Relaxed point defects in AgGaC2O6 (R-3)

Each is one defect in a periodic cell, named by the atoms that it adds and removes. Nearby atoms may have rearranged, and its site needn't be the most stable one. Unless it was free, the lattice is the bulk crystal's, which may come from another functional.

Cd in place of one Ag atom (Ag10C22CdGa11O66, charge +1), loosely relaxed in r2SCAN+rVV10:
110
Lattice="-9.4176 2.7186 -5.4505 2.3544 -9.5151 -5.4505 -2.3544 -1.3593 10.9011" pbc="T T T"
Ga -7.053 -4.067 -8.212
O -3.135 -7.827 -7.064
O -5.778 -6.942 -7.123
C -7.058 -6.796 -7.14
C -2.36 -6.797 -7.077
O -7.578 -5.617 -7.12
O -5.482 -3.766 -7.089
O -8.132 -2.889 -7.066
Ag -4.715 -5.438 -5.455
Ag -7.044 -1.404 -5.452
O 0.527 -9.353 -3.998
O -8.641 1.052 -4.001
C 0.017 -8.151 -3.905
O -1.254 -8.005 -3.879
O -3.942 -7.131 -3.862
O 0.806 -7.138 -3.927
O -6.562 -5.274 -3.851
O -1.847 -5.257 -3.857
O -8.34 -3.926 -3.852
O -3.626 -3.912 -3.85
O -6.282 -3.059 -3.854
O -8.918 -1.166 -3.872
C -9.424 0.007 -3.903
O -5.979 0.155 -3.885
C -4.721 -8.157 -3.815
O -6.005 -8.004 -3.828
O -8.65 -7.122 -3.795
C -7.06 -4.085 -3.824
C -2.35 -4.07 -3.813
O -4.194 -1.188 -3.847
Ga -7.05 1.346 -2.759
Ga -7.045 -6.79 -2.704
Ga -2.354 -6.795 -2.733
Ga -4.703 -2.717 -2.72
O -2.837 -8.332 -1.61
O -5.485 -6.462 -1.571
O -0.768 -6.478 -1.612
O -3.426 -5.602 -1.596
C -4.703 -5.436 -1.614
C 0.006 -5.449 -1.628
O -0.495 -4.26 -1.576
O -5.199 -4.246 -1.585
O -7.851 -2.377 -1.602
O -3.114 -2.371 -1.577
O -5.795 -1.508 -1.604
C -7.074 -1.35 -1.644
C -2.352 -1.344 -1.551
O -7.583 -0.163 -1.637
O -8.136 -5.624 -1.535
O -1.056 -1.501 -1.456
O -2.836 -0.154 -1.525
Ag -4.651 -8.165 -0.011
Ag 0.013 -8.168 -0.004
Ag -2.37 -4.121 -0.005
Ag -7.041 -4.041 -0.004
Ag -9.426 0.01 -0.004
Ag -4.761 0.003 0.004
O -8.355 -6.657 1.448
O -6.58 -8.008 1.52
C -7.059 -6.817 1.543
O -1.279 -2.535 1.527
O -1.831 -8 1.631
C -2.338 -6.812 1.638
O -3.616 -6.653 1.6
O -6.301 -5.787 1.574
O -1.565 -5.781 1.596
O -8.917 -3.899 1.566
O -4.214 -3.912 1.581
C -9.421 -2.711 1.62
C -4.709 -2.722 1.609
O -5.986 -2.556 1.593
O -8.646 -1.683 1.606
O -3.926 -1.697 1.564
O -6.577 0.171 1.605
Ga -2.364 -9.51 2.75
Ga -4.707 -5.443 2.715
Ga 0.001 -5.442 2.719
Ga -7.062 -1.363 2.733
Ga -2.367 -1.367 2.695
O -5.219 -6.972 3.842
O -3.13 -5.101 3.85
O -5.785 -4.25 3.846
O -1.071 -4.234 3.845
C -7.061 -4.091 3.807
C -2.351 -4.075 3.816
O -2.848 -2.886 3.841
O -0.759 -1.037 3.784
O -3.409 -0.159 3.819
C -4.693 -0.004 3.809
O -3.435 -8.318 3.879
C 0.01 -8.165 3.897
O -0.499 -6.992 3.868
O -7.564 -2.904 3.851
O -10.215 -1.023 3.917
O -5.47 -1.031 3.856
O -8.157 -0.155 3.872
C -9.428 -0.008 3.898
O -0.772 -9.211 3.993
O -9.937 1.196 3.985
Ag -2.369 -6.756 5.443
Ag -4.7 -2.722 5.449
Cd -11.767 1.35 5.443
O -1.283 -5.27 7.056
O -3.93 -4.395 7.081
O -1.837 -2.543 7.107
C -7.054 -1.362 7.071
C -2.354 -1.362 7.129
O -3.634 -1.219 7.113
O -6.276 -0.335 7.056
Ga -2.36 -4.088 8.207

Cd in place of one Ag atom (Ag10C22CdGa11O66, charge -1), loosely relaxed in r2SCAN+rVV10:
110
Lattice="-9.4176 2.7186 -5.4505 2.3544 -9.5151 -5.4505 -2.3544 -1.3593 10.9011" pbc="T T T"
Ga -7.068 -4.077 -8.053
C -2.328 -6.797 -7.059
O -3.105 -7.824 -6.975
O -8.168 -2.845 -6.98
O -5.804 -7.006 -6.879
C -7.078 -6.804 -6.919
O -7.539 -5.599 -6.879
O -5.508 -3.692 -6.918
Ag -4.675 -5.437 -5.454
Ag -7.124 -1.224 -5.453
O -5.947 -7.979 -3.962
C -4.675 -8.159 -3.888
O -3.894 -7.135 -3.885
O -1.868 -5.297 -3.881
O -6.566 -5.228 -3.932
C -2.357 -4.106 -3.883
C -7.069 -4.041 -3.876
O -8.346 -3.879 -3.894
O -3.635 -3.928 -3.88
O -6.292 -3.015 -3.884
O -4.251 -1.184 -3.891
O -1.282 -7.992 -3.805
O -8.937 -1.188 -3.826
O -6.025 0.162 -3.784
C -0.004 -8.15 -3.666
O 0.771 -7.118 -3.719
C -9.44 -0.003 -3.673
O 0.503 -9.321 -3.63
O -8.68 1.021 -3.614
Ga -7.059 -6.785 -2.848
Ga -2.376 -6.8 -2.701
Ga -4.72 -2.725 -2.747
Ga -7.071 1.352 -2.602
O -1.098 -1.486 -1.839
C -2.366 -1.349 -1.79
O -5.493 -6.466 -1.676
O -8.126 -5.584 -1.726
C -4.721 -5.434 -1.655
O -0.521 -4.21 -1.659
O -2.873 -0.162 -1.727
O -2.895 -8.319 -1.555
O -0.814 -6.418 -1.558
O -3.443 -5.583 -1.588
C -0.028 -5.397 -1.611
O -5.229 -4.25 -1.619
O -7.826 -2.415 -1.577
O -3.137 -2.382 -1.649
O -5.76 -1.558 -1.559
C -7.038 -1.396 -1.568
O -7.523 -0.206 -1.485
Cd -9.408 -8.148 -0.002
Ag -4.859 -8.127 -0.008
Ag -0.047 -8.101 -0.001
Ag -7.103 -4.188 0.003
Ag -2.331 -3.975 -0.001
Ag -9.392 -0.05 0.002
Ag -4.579 -0.025 0.006
O 0.807 -9.863 1.434
O -1.911 -7.948 1.489
O -6.538 0.165 1.548
C -2.396 -6.758 1.569
O -3.674 -6.598 1.563
O -1.608 -5.738 1.575
O -4.203 -3.9 1.615
C -9.402 -2.755 1.61
C -4.711 -2.716 1.647
O -5.99 -2.568 1.583
O -8.616 -1.735 1.552
O -6.554 -7.991 1.736
O -6.293 -5.773 1.651
O -8.908 -3.941 1.661
O -1.303 -2.564 1.71
O -3.939 -1.685 1.662
C -7.064 -6.806 1.801
O -8.332 -6.667 1.851
Ga -2.36 -9.505 2.605
Ga -4.712 -5.423 2.746
Ga -0.011 -5.432 2.723
Ga -7.057 -1.351 2.695
Ga -2.374 -1.366 2.829
O -0.751 -9.173 3.616
O -9.933 1.17 3.606
C 0.011 -8.149 3.667
O -10.197 -1.033 3.717
C -9.423 0.001 3.653
O -3.406 -8.317 3.793
O -0.494 -6.964 3.821
O -8.146 -0.158 3.797
O -5.176 -6.967 3.896
O -3.14 -5.133 3.885
O -1.088 -4.266 3.889
O -5.794 -4.221 3.883
C -2.366 -4.105 3.871
C -7.072 -4.041 3.886
O -7.561 -2.85 3.881
O -2.867 -2.918 3.922
O -5.536 -1.019 3.875
O -3.483 -0.17 3.944
C -4.755 0.006 3.878
O -0.824 -1.009 4.004
Ag -2.303 -6.918 5.451
Ag -4.754 -2.714 5.452
O -3.923 -4.453 6.926
O -1.897 -2.556 6.874
C -2.356 -1.35 6.915
O -3.631 -1.149 6.882
O -1.262 -5.306 6.981
O -6.328 -0.327 6.982
C -7.102 -1.355 7.065
Ga -2.358 -4.072 8.059
